Relaxed point defects in FeCo2Pd3 (Cmmm)

Each is one defect in a periodic cell, named by the atoms that it adds and removes. Nearby atoms may have rearranged, and its site needn't be the most stable one. Unless it was free, the lattice is the bulk crystal's, which may come from another functional.

One Fe vacancy (Co24Fe11Pd36, net moment 95.3 μB), relaxed in r2SCAN:
71
Lattice="-5.5336 5.8178 7.48 5.5336 5.8178 7.48 0 23.2712 14.9599" pbc="T T T"
Pd 0 1.983 1.826
Co 0 3.852 3.721
Pd 0 5.818 5.541
Fe -1.759 5.818 7.48
Fe 1.759 5.818 7.48
Co 0 7.759 7.48
Co -1.824 9.695 7.48
Co 1.824 9.695 7.48
Fe 0 11.636 7.48
Pd -1.85 7.752 9.361
Pd 1.85 7.752 9.361
Pd -3.66 9.721 9.364
Pd 0 9.677 9.366
Pd 3.66 9.721 9.364
Pd -1.805 11.636 9.356
Pd 1.805 11.636 9.356
Pd 0 13.594 9.366
Co 0 15.487 11.239
Co -1.817 9.713 11.254
Co 1.817 9.713 11.254
Fe -3.588 11.636 11.26
Fe 0 11.636 11.297
Fe 3.588 11.636 11.26
Co -1.817 13.558 11.254
Co 1.817 13.558 11.254
Pd -3.683 13.57 13.079
Pd 0 13.619 13.134
Pd 3.683 13.57 13.079
Pd -1.874 15.539 13.076
Pd 1.874 15.539 13.076
Pd 0 17.453 13.058
Pd -1.78 11.636 13.27
Pd 1.78 11.636 13.27
Co -1.869 13.675 14.96
Co 1.869 13.675 14.96
Co 0 15.558 14.96
Fe -1.842 17.453 14.96
Fe 1.842 17.453 14.96
Co 0 19.349 14.96
Co -1.869 21.232 14.96
Co 1.869 21.232 14.96
Pd -1.78 23.271 16.65
Pd 1.78 23.271 16.65
Pd -1.874 19.368 16.844
Pd 1.874 19.368 16.844
Pd -3.683 21.337 16.841
Pd 0 21.288 16.786
Pd 3.683 21.337 16.841
Pd 0 17.453 16.862
Fe 0 23.271 18.623
Co 0 19.42 18.681
Co -1.817 21.348 18.666
Co 1.817 21.348 18.666
Fe -3.588 23.271 18.66
Fe 3.588 23.271 18.66
Co -1.817 25.194 18.666
Co 1.817 25.194 18.666
Pd 0 21.313 20.554
Pd -1.805 23.271 20.563
Pd 1.805 23.271 20.563
Pd -3.66 25.186 20.556
Pd 0 25.229 20.554
Pd 3.66 25.186 20.556
Pd -1.85 27.154 20.559
Pd 1.85 27.154 20.559
Co -1.824 25.211 22.44
Co 1.824 25.211 22.44
Co 0 27.148 22.44
Pd 0 29.089 24.378
Co 0 31.055 26.199
Pd 0 32.924 28.094
